Relaxed structures: P63/mmc Ti2GaC(0001) on F-43m BAs(110)

10 cells of Ti2GaC(0001) on 5 of BAs(110), with [14-50] along [1-11]; the film is strained by +4.4% and −4.8% in the plane and +0.3% along its normal. The learned potential PET-MAD placed the film on the substrate, for up to three pairs of terminations. DFT then relaxed up to 6 Å on each side of the interface, with the rest of the substrate held and the rest of the film rigid, and the same atoms of each slab alone.

The interface (70 As, 70 B, 20 C, 20 Ga and 40 Ti atoms), relaxed in r2SCAN+rVV10:
220
Lattice="-6.7606 4.7805 0 -3.3803 -9.5609 0 0 0 50.4" pbc="T T F"
As -3.384 -8.444 7.587
As -6.764 -3.664 7.587
As -3.384 -3.664 7.587
As -6.764 1.116 7.587
As -3.384 1.116 7.587
B -5.073 -7.442 8.113
B -8.454 -2.662 8.113
B -5.073 -2.662 8.113
B -1.693 -2.662 8.113
B -5.073 2.119 8.113
As -8.451 -5.95 9.428
As -5.071 -5.95 9.428
B -6.762 -4.785 9.413
B -3.381 -4.785 9.413
As -8.451 -1.169 9.428
As -5.071 -1.169 9.428
As -1.69 -1.169 9.428
B -6.762 -0.005 9.413
B -3.381 -0.005 9.413
B -0.001 -0.005 9.413
As -3.378 -8.373 11.114
B -5.068 -7.178 11.131
As -6.758 -3.592 11.114
As -3.378 -3.592 11.114
B -8.448 -2.397 11.131
B -5.068 -2.397 11.131
B -1.688 -2.397 11.131
As -6.758 1.188 11.114
As -3.378 1.188 11.114
B -5.068 2.383 11.131
As -5.07 -5.976 12.806
B -6.761 -4.781 12.806
B -3.38 -4.781 12.806
As -8.451 -1.195 12.806
As -5.07 -1.195 12.806
As -1.69 -1.195 12.806
B -6.761 0 12.806
B -3.38 0 12.806
B 0 0 12.806
As -5.07 3.585 12.806
As -3.38 -8.366 14.496
B -5.07 -7.171 14.496
As -6.761 -3.585 14.496
As -3.38 -3.585 14.496
B -8.451 -2.39 14.496
B -5.07 -2.39 14.496
B -1.69 -2.39 14.496
As -6.761 1.195 14.496
As -3.38 1.195 14.496
B -5.07 2.39 14.496
As -5.07 -5.976 16.186
B -6.761 -4.781 16.186
B -3.38 -4.781 16.186
As -8.451 -1.195 16.186
As -5.07 -1.195 16.186
As -1.69 -1.195 16.186
B -6.761 0 16.186
B -3.38 0 16.186
B 0 0 16.186
As -5.07 3.585 16.186
As -3.38 -8.366 17.877
B -5.07 -7.171 17.877
As -6.761 -3.585 17.877
As -3.38 -3.585 17.877
B -8.451 -2.39 17.877
B -5.07 -2.39 17.877
B -1.69 -2.39 17.877
As -6.761 1.195 17.877
As -3.38 1.195 17.877
B -5.07 2.39 17.877
As -5.07 -5.976 19.567
B -6.761 -4.781 19.567
B -3.38 -4.781 19.567
As -8.451 -1.195 19.567
As -5.07 -1.195 19.567
As -1.69 -1.195 19.567
B -6.761 0 19.567
B -3.38 0 19.567
B 0 0 19.567
As -5.07 3.585 19.567
As -3.38 -8.366 21.257
B -5.07 -7.171 21.257
As -6.761 -3.585 21.257
As -3.38 -3.585 21.257
B -8.451 -2.39 21.257
B -5.07 -2.39 21.257
B -1.69 -2.39 21.257
As -6.761 1.195 21.257
As -3.38 1.195 21.257
B -5.07 2.39 21.257
As -5.07 -5.976 22.947
B -6.761 -4.781 22.947
B -3.38 -4.781 22.947
As -8.451 -1.195 22.947
As -5.07 -1.195 22.947
As -1.69 -1.195 22.947
B -6.761 0 22.947
B -3.38 0 22.947
B 0 0 22.947
As -5.07 3.585 22.947
As -3.38 -8.366 24.637
B -5.07 -7.171 24.637
As -6.761 -3.585 24.637
As -3.38 -3.585 24.637
B -8.451 -2.39 24.637
B -5.07 -2.39 24.637
B -1.69 -2.39 24.637
As -6.761 1.195 24.637
As -3.38 1.195 24.637
B -5.07 2.39 24.637
As -8.424 -5.951 26.295
As -5.062 -5.982 26.304
B -10.119 -4.78 26.342
B -3.39 -4.768 26.345
As -8.458 -1.196 26.346
As -5.091 -1.191 26.322
As -1.698 -1.18 26.306
B -6.772 0.007 26.312
B -3.393 -0.018 26.314
B -6.747 -4.758 26.354
B -5.051 -7.271 27.907
As -6.761 1.279 27.94
B -5.034 2.386 27.915
B -1.727 -2.369 27.967
B -5.101 -2.345 28.029
As -3.377 1.161 28.003
As -3.338 -8.42 28.094
As -6.748 -3.588 28.12
As -3.432 -3.552 28.052
B -8.435 -2.374 28.062
As -5.037 -6.125 29.523
B -3.534 -4.735 29.742
As -1.742 -1.24 29.702
As -5.115 -1.114 29.734
As -8.406 -0.981 29.701
B -6.739 0.312 29.662
As -5.019 3.427 29.669
B -3.342 0.156 29.812
B -10.045 -4.833 29.874
B -6.701 -4.788 29.852
Ti -4.509 -8.704 31.742
Ti -7.121 2.74 31.746
Ti -8.241 -4.852 31.826
Ti -2.79 -3.938 31.778
Ti -5.875 -3.029 31.764
Ti -3.475 -1.055 31.783
Ti -6.57 -0.161 31.8
Ti -4.144 1.777 31.753
Ti -5.193 -5.733 31.872
Ti -8.93 -2.062 31.901
C -5.768 -7.433 32.89
C -4.058 -2.684 32.888
C -1.655 -0.754 32.899
C -4.723 0.196 32.904
C -7.747 1.157 32.906
C -3.364 -5.521 32.961
C -6.442 -4.558 33.034
C -9.505 -3.647 32.994
C -7.117 -1.757 32.95
C -5.391 3.072 32.952
Ti -3.977 -7.142 34.097
Ti -6.992 -6.199 34.087
Ti -4.61 -4.248 34.119
Ti -7.676 -3.323 34.124
Ti -2.242 -2.363 34.055
Ti -5.294 -1.419 34.065
Ti -8.331 -0.44 34.103
Ti -2.918 0.502 34.065
Ti -5.959 1.447 34.061
Ti -6.666 4.309 34.085
Ga -5.241 -5.92 36.266
Ga -8.283 -4.964 36.266
Ga -2.874 -4.008 36.266
Ga -5.917 -3.052 36.266
Ga -8.959 -2.096 36.266
Ga -3.551 -1.14 36.266
Ga -6.593 -0.184 36.266
Ga -1.184 0.773 36.266
Ga -4.227 1.729 36.266
Ga -7.269 2.685 36.266
Ti -3.97 -7.166 38.424
Ti -7.012 -6.21 38.424
Ti -4.646 -4.298 38.424
Ti -7.688 -3.342 38.424
Ti -2.28 -2.386 38.424
Ti -5.322 -1.43 38.424
Ti -8.364 -0.474 38.424
Ti -2.956 0.483 38.424
Ti -5.998 1.439 38.424
Ti -6.674 4.307 38.424
C -5.768 -7.476 39.571
C -3.401 -5.564 39.571
C -6.444 -4.607 39.571
C -9.486 -3.651 39.571
C -4.077 -2.695 39.571
C -7.12 -1.739 39.571
C -1.711 -0.783 39.571
C -4.753 0.173 39.571
C -7.796 1.129 39.571
C -5.429 3.041 39.571
Ti -4.522 -8.736 40.723
Ti -5.198 -5.868 40.723
Ti -8.24 -4.912 40.723
Ti -2.832 -3.956 40.723
Ti -5.874 -3 40.723
Ti -8.916 -2.044 40.723
Ti -3.508 -1.088 40.723
Ti -6.55 -0.131 40.723
Ti -4.184 1.781 40.723
Ti -7.226 2.737 40.723
Ga -3.933 -7.119 42.858
Ga -6.975 -6.163 42.858
Ga -4.609 -4.251 42.858
Ga -7.651 -3.295 42.858
Ga -2.243 -2.339 42.858
Ga -5.285 -1.382 42.858
Ga -8.327 -0.426 42.858
Ga -2.919 0.53 42.858
Ga -5.961 1.486 42.858
Ga -6.637 4.354 42.858

The strained slab of P63/mmc Ti2GaC(0001) alone (20 C, 20 Ga and 40 Ti atoms), relaxed in r2SCAN+rVV10:
80
Lattice="-6.7606 4.7805 0 -3.3803 -9.5609 0 0 0 25.6" pbc="T T F"
Ti -4.495 -8.641 7.258
Ti -5.172 -5.773 7.258
Ti -8.214 -4.817 7.258
Ti -2.805 -3.861 7.259
Ti -5.848 -2.905 7.258
Ti -8.89 -1.949 7.258
Ti -3.482 -0.993 7.258
Ti -6.524 -0.037 7.258
Ti -4.158 1.876 7.258
Ti -7.2 2.832 7.258
C -5.741 -7.381 8.382
C -3.375 -5.469 8.382
C -6.417 -4.513 8.382
C -9.459 -3.557 8.382
C -4.051 -2.601 8.382
C -7.093 -1.645 8.382
C -1.685 -0.689 8.382
C -4.727 0.267 8.382
C -7.769 1.224 8.382
C -5.403 3.136 8.382
Ti -3.94 -7.076 9.551
Ti -6.982 -6.12 9.551
Ti -4.615 -4.207 9.551
Ti -7.658 -3.251 9.551
Ti -2.249 -2.295 9.551
Ti -5.292 -1.339 9.551
Ti -8.334 -0.383 9.551
Ti -2.925 0.573 9.551
Ti -5.968 1.529 9.551
Ti -6.644 4.397 9.551
Ga -4.547 -8.711 11.732
Ga -5.223 -5.843 11.732
Ga -8.265 -4.887 11.732
Ga -2.857 -3.931 11.732
Ga -5.899 -2.975 11.732
Ga -8.941 -2.019 11.732
Ga -3.533 -1.062 11.732
Ga -6.575 -0.106 11.732
Ga -4.209 1.806 11.732
Ga -7.251 2.762 11.732
Ti -3.953 -7.089 13.89
Ti -6.995 -6.133 13.89
Ti -4.629 -4.221 13.89
Ti -7.671 -3.265 13.89
Ti -2.262 -2.308 13.89
Ti -5.305 -1.352 13.89
Ti -8.347 -0.396 13.89
Ti -2.938 0.56 13.89
Ti -5.981 1.516 13.89
Ti -6.657 4.384 13.89
C -5.75 -7.398 15.036
C -3.384 -5.486 15.036
C -6.426 -4.53 15.036
C -9.468 -3.574 15.036
C -4.06 -2.618 15.036
C -7.102 -1.662 15.036
C -1.694 -0.706 15.036
C -4.736 0.25 15.036
C -7.778 1.206 15.036
C -5.412 3.119 15.036
Ti -4.504 -8.659 16.188
Ti -5.18 -5.791 16.188
Ti -8.223 -4.835 16.188
Ti -2.814 -3.879 16.188
Ti -5.856 -2.922 16.188
Ti -8.899 -1.966 16.188
Ti -3.49 -1.01 16.188
Ti -6.533 -0.054 16.188
Ti -4.166 1.858 16.188
Ti -7.209 2.814 16.188
Ga -3.916 -7.042 18.323
Ga -6.958 -6.086 18.323
Ga -4.592 -4.174 18.323
Ga -7.634 -3.217 18.323
Ga -2.225 -2.261 18.323
Ga -5.268 -1.305 18.323
Ga -8.31 -0.349 18.323
Ga -2.901 0.607 18.323
Ga -5.944 1.563 18.323
Ga -6.62 4.431 18.323
